Relaxed structures from a DFT study of Zr on Si's site next to interstitial O in SiO2 (P3221)

They can include metastable forms, forms that only their symmetry keeps from distorting, and reference structures, such as a clean host or a free molecule. Many lattices were held, and may come from another functional. Learned potentials proposed many of the starting structures, and made any amorphous part.

A supercell with the defect (49 O, 23 Si and 1 Zr atoms, charge -1, net moment 1 μB), relaxed in r2SCAN:
73
Lattice="0 -8.5203 -5.416 0 8.5203 -5.416 9.8384 0 -5.416" pbc="T T T"
O 8.2 0.648 -14.041
O 8.724 3.141 -13.346
O 6.728 -2.197 -12.799
Si 9.763 -4.247 -12.66
Zr 7.032 -0.15 -12.679
Si 9.671 4.244 -12.65
O 8.751 5.413 -12.036
O 8.946 -3.128 -11.865
O 5.985 1.253 -11.807
O 3.414 -0.556 -11.483
O 5.563 3.743 -11.371
O 8.296 -0.605 -11.221
Si 3.811 -1.986 -10.847
Si 8.626 6.513 -10.847
Si 8.777 -2.027 -10.692
Si 6.105 2.385 -10.689
O 7.687 -5.91 -10.304
O 5.274 -1.828 -10.194
O 2.842 2.472 -10.203
O 7.634 2.588 -10.172
O 2.75 -2.413 -9.706
O 0.343 1.907 -9.737
O 7.621 6.013 -9.706
O 7.734 -2.616 -9.586
O 5.248 1.903 -9.397
Si 8.691 -6.453 -9.149
Si 1.278 -2.23 -9.071
Si 6.097 6.163 -9.056
Si 6.258 -2.318 -9.007
Si 8.639 2.054 -9.019
Si 3.715 2.008 -8.924
O 5.366 4.724 -8.669
O 0.768 -3.637 -8.479
O 3.193 0.584 -8.374
O 8.107 0.682 -8.373
O 5.519 7.618 -8.449
O 5.673 -3.664 -8.339
O 1.319 -1.152 -7.866
O 6.287 -1.139 -7.906
O 3.806 -5.445 -7.849
O 8.755 3.161 -7.841
O 3.609 3.078 -7.717
Si 4.662 4.25 -7.302
Si 4.682 -4.257 -7.202
Si 2.271 -0.036 -7.196
Si 7.193 0.005 -7.229
O 3.605 -3.153 -6.72
O 1.434 -7.445 -6.558
O 6.238 1.112 -6.555
O 3.801 5.418 -6.592
O 1.342 1.108 -6.544
O 0.978 -4.896 -6.21
O 5.689 3.656 -6.196
O 8.157 -0.617 -6.101
O 3.209 -0.664 -6.044
O 0.704 3.608 -6.035
Si 1.4 -6.253 -5.473
Si 3.767 -2.09 -5.499
Si 6.213 2.315 -5.479
Si 1.266 2.244 -5.399
O 5.31 -2.069 -5.121
O 2.73 2.523 -4.782
O 0.259 6.781 -4.803
O 0.391 -1.792 -4.617
O 5.224 1.867 -4.277
O 2.855 -2.555 -4.236
O 0.263 1.771 -4.226
Si 3.752 2.013 -3.639
Si 1.429 -2.334 -3.528
O 3.203 0.622 -3.046
O 0.877 -3.722 -2.922
O 1.524 -1.255 -2.331
Si 2.41 -0.023 -1.8

A supercell with the defect (49 O, 23 Si and 1 Zr atoms, charge -1, net moment 1 μB), relaxed in HSE06:
73
Lattice="0 -8.5203 -5.416 0 8.5203 -5.416 9.8384 0 -5.416" pbc="T T T"
O 8.2 0.666 -14.021
O 8.732 3.156 -13.358
O 6.728 -2.186 -12.815
Si 9.77 -4.247 -12.657
Zr 7.041 -0.149 -12.678
Si 9.679 4.245 -12.649
O 8.763 5.408 -12.029
O 8.952 -3.143 -11.85
O 6.011 1.248 -11.796
O 3.423 -0.567 -11.491
O 5.564 3.734 -11.376
O 8.295 -0.623 -11.231
Si 3.808 -1.992 -10.846
Si 8.625 6.509 -10.848
Si 8.771 -2.036 -10.689
Si 6.106 2.384 -10.687
O 7.67 -5.909 -10.293
O 5.262 -1.833 -10.182
O 2.825 2.469 -10.191
O 7.625 2.596 -10.156
O 0.324 1.907 -9.754
O 2.736 -2.411 -9.717
O 7.611 6.011 -9.72
O 7.721 -2.618 -9.592
O 5.235 1.908 -9.407
Si 8.684 -6.444 -9.149
Si 1.274 -2.222 -9.071
Si 6.097 6.167 -9.063
Si 6.255 -2.315 -9.004
Si 8.637 2.06 -9.017
Si 3.71 2.014 -8.923
O 5.363 4.734 -8.665
O 0.767 -3.621 -8.468
O 5.552 7.63 -8.459
O 3.2 0.594 -8.365
O 8.11 0.692 -8.365
O 5.677 -3.654 -8.326
O 3.818 -5.439 -7.858
O 1.329 -1.141 -7.875
O 6.296 -1.132 -7.913
O 8.767 3.166 -7.846
O 3.613 3.085 -7.722
Si 4.666 4.25 -7.304
Si 4.687 -4.257 -7.2
Si 2.28 -0.036 -7.196
Si 7.201 0.004 -7.23
O 3.607 -3.162 -6.717
O 3.809 5.408 -6.58
O 1.444 -7.456 -6.549
O 1.354 1.1 -6.535
O 6.249 1.104 -6.548
O 0.986 -4.909 -6.223
O 5.694 3.644 -6.212
O 3.215 -0.675 -6.054
O 8.164 -0.626 -6.111
O 0.703 3.593 -6.042
Si 1.394 -6.26 -5.474
Si 3.761 -2.097 -5.502
Si 6.208 2.311 -5.483
Si 1.261 2.237 -5.397
O 5.298 -2.075 -5.115
O 2.713 2.524 -4.767
O 0.247 6.785 -4.791
O 0.373 -1.793 -4.599
O 5.207 1.869 -4.296
O 2.839 -2.554 -4.25
O 0.249 1.767 -4.236
Si 3.748 2.018 -3.64
Si 1.426 -2.33 -3.527
O 3.213 0.63 -3.035
O 0.888 -3.713 -2.908
O 1.536 -1.248 -2.339
Si 2.42 -0.024 -1.799

A supercell with the defect (49 O, 23 Si and 1 Zr atoms, charge -1, net moment 1 μB), relaxed in PBEsol:
73
Lattice="0 -8.5203 -5.416 0 8.5203 -5.416 9.8384 0 -5.416" pbc="T T T"
O 8.188 0.625 -14.045
O 8.705 3.124 -13.326
O 6.705 -2.188 -12.781
Si 9.753 -4.25 -12.661
Zr 7.013 -0.147 -12.679
Si 9.66 4.245 -12.65
O 8.732 5.425 -12.047
O 8.917 -3.112 -11.898
O 5.965 1.258 -11.821
O 3.399 -0.536 -11.471
O 5.573 3.763 -11.366
O 8.278 -0.584 -11.222
Si 3.813 -1.977 -10.849
Si 8.63 6.519 -10.839
Si 8.77 -2.016 -10.705
Si 6.11 2.388 -10.693
O 7.709 -5.906 -10.316
O 5.289 -1.803 -10.209
O 2.862 2.48 -10.217
O 7.653 2.59 -10.192
O 2.771 -2.428 -9.689
O 0.363 1.885 -9.707
O 7.641 6.006 -9.678
O 7.747 -2.623 -9.577
O 5.27 1.896 -9.384
Si 8.694 -6.467 -9.142
Si 1.286 -2.241 -9.068
Si 6.259 -2.321 -9.01
Si 8.644 2.041 -9.024
Si 6.104 6.164 -9.04
Si 3.723 2.005 -8.923
O 5.375 4.704 -8.68
O 0.772 -3.663 -8.492
O 5.665 -3.684 -8.366
O 3.198 0.566 -8.39
O 8.106 0.655 -8.391
O 5.498 7.624 -8.446
O 6.271 -1.156 -7.882
O 3.787 -5.456 -7.829
O 1.312 -1.168 -7.847
O 8.742 3.142 -7.828
O 3.604 3.07 -7.702
Si 4.665 4.252 -7.299
Si 4.677 -4.255 -7.203
Si 2.273 -0.037 -7.195
Si 7.188 0.002 -7.226
O 3.598 -3.139 -6.728
O 1.41 -7.426 -6.578
O 1.332 1.121 -6.563
O 6.222 1.123 -6.569
O 3.787 5.431 -6.608
O 0.965 -4.87 -6.177
O 5.689 3.677 -6.17
O 8.159 -0.595 -6.079
O 3.218 -0.643 -6.026
O 0.704 3.631 -6.021
Si 1.4 -6.248 -5.465
Si 3.777 -2.081 -5.492
Si 6.219 2.319 -5.473
Si 1.274 2.252 -5.402
O 5.334 -2.062 -5.124
O 2.752 2.537 -4.799
O 0.28 6.788 -4.814
O 0.403 -1.781 -4.65
O 5.246 1.856 -4.252
O 2.869 -2.559 -4.221
O 0.284 1.758 -4.215
Si 3.755 2.008 -3.636
Si 1.424 -2.336 -3.536
O 3.192 0.603 -3.067
O 0.864 -3.736 -2.943
O 1.494 -1.261 -2.322
Si 2.392 -0.021 -1.804

A supercell with the defect (49 O, 23 Si and 1 Zr atoms, charge -1, net moment 1 μB), relaxed in RPBE:
73
Lattice="0 -8.5203 -5.416 0 8.5203 -5.416 9.8384 0 -5.416" pbc="T T T"
O 8.213 0.597 -14.066
O 8.682 3.104 -13.298
O 6.704 -2.195 -12.767
Si 9.749 -4.25 -12.66
Zr 7.021 -0.144 -12.685
Si 9.648 4.242 -12.65
O 8.715 5.43 -12.058
O 8.923 -3.096 -11.902
O 5.954 1.269 -11.843
O 3.381 -0.525 -11.461
O 5.584 3.775 -11.374
O 8.293 -0.556 -11.211
Si 3.809 -1.973 -10.848
Si 8.635 6.523 -10.839
Si 8.781 -1.998 -10.705
Si 6.118 2.391 -10.704
O 7.723 -5.904 -10.317
O 5.296 -1.782 -10.221
O 2.88 2.474 -10.237
O 7.67 2.593 -10.209
O 2.785 -2.44 -9.67
O 0.387 1.894 -9.675
O 7.656 5.997 -9.668
O 7.759 -2.617 -9.574
O 5.286 1.878 -9.388
Si 8.702 -6.476 -9.134
Si 1.288 -2.247 -9.066
Si 6.26 -2.318 -9.017
Si 8.649 2.039 -9.024
Si 6.107 6.159 -9.039
Si 3.732 1.991 -8.931
O 5.382 4.691 -8.676
O 0.77 -3.681 -8.505
O 5.663 -3.696 -8.391
O 3.201 0.546 -8.402
O 8.11 0.643 -8.399
O 5.487 7.621 -8.446
O 6.257 -1.159 -7.875
O 3.767 -5.456 -7.825
O 1.295 -1.175 -7.835
O 8.724 3.141 -7.817
O 3.6 3.057 -7.704
Si 4.659 4.247 -7.293
Si 4.674 -4.252 -7.213
Si 2.265 -0.036 -7.195
Si 7.183 0.003 -7.225
O 3.593 -3.127 -6.74
O 1.368 -7.429 -6.577
O 1.315 1.13 -6.577
O 6.209 1.126 -6.57
O 3.769 5.429 -6.609
O 0.965 -4.859 -6.166
O 8.163 -0.582 -6.072
O 5.684 3.685 -6.149
O 3.217 -0.624 -6.013
O 0.709 3.651 -6.014
Si 1.401 -6.245 -5.461
Si 3.779 -2.075 -5.493
Si 6.222 2.319 -5.463
Si 1.278 2.261 -5.405
O 5.343 -2.057 -5.134
O 2.769 2.546 -4.819
O 0.296 6.794 -4.826
O 0.423 -1.757 -4.66
O 2.877 -2.571 -4.215
O 0.302 1.759 -4.201
O 5.257 1.842 -4.23
Si 3.751 2.004 -3.636
Si 1.422 -2.344 -3.538
O 3.161 0.6 -3.073
O 0.844 -3.754 -2.967
O 1.471 -1.278 -2.307
Si 2.364 -0.022 -1.8
